Relaxed structures from a DFT study of a free-standing 0.86 nm diameter [111] nanowire of W (Im-3m); 10 atoms per repeat

They can include metastable forms, forms that only their symmetry keeps from distorting, and reference structures, such as a clean host or a free molecule. Many lattices were held, and may come from another functional.

A wire (10 W atoms), relaxed in PBEsol:
10
Lattice="2.7477 0 0 0 18.8 0 0 -9.4 16.2813" pbc="T F F"
W 0.913 4.101 4.942
W 1.72 6.535 4.963
W 2.721 5.343 7.026
W 1.832 2.834 7.064
W 0.913 7.769 7.06
W 0.003 1.631 9.222
W 1.832 6.566 9.218
W 0.943 4.057 9.255
W 1.944 2.865 11.319
W 0.003 5.299 11.339

A wire (10 W atoms), relaxed in r2SCAN:
10
Lattice="2.7477 0 0 0 18.8 0 0 -9.4 16.2813" pbc="T F F"
W 0.921 4.107 4.923
W 1.725 6.552 4.933
W 2.729 5.349 7.016
W 0.921 7.783 7.045
W 1.832 2.826 7.059
W 2.742 1.617 9.236
W 1.832 6.574 9.222
W 0.935 4.051 9.265
W 1.939 2.848 11.349
W 2.742 5.293 11.358
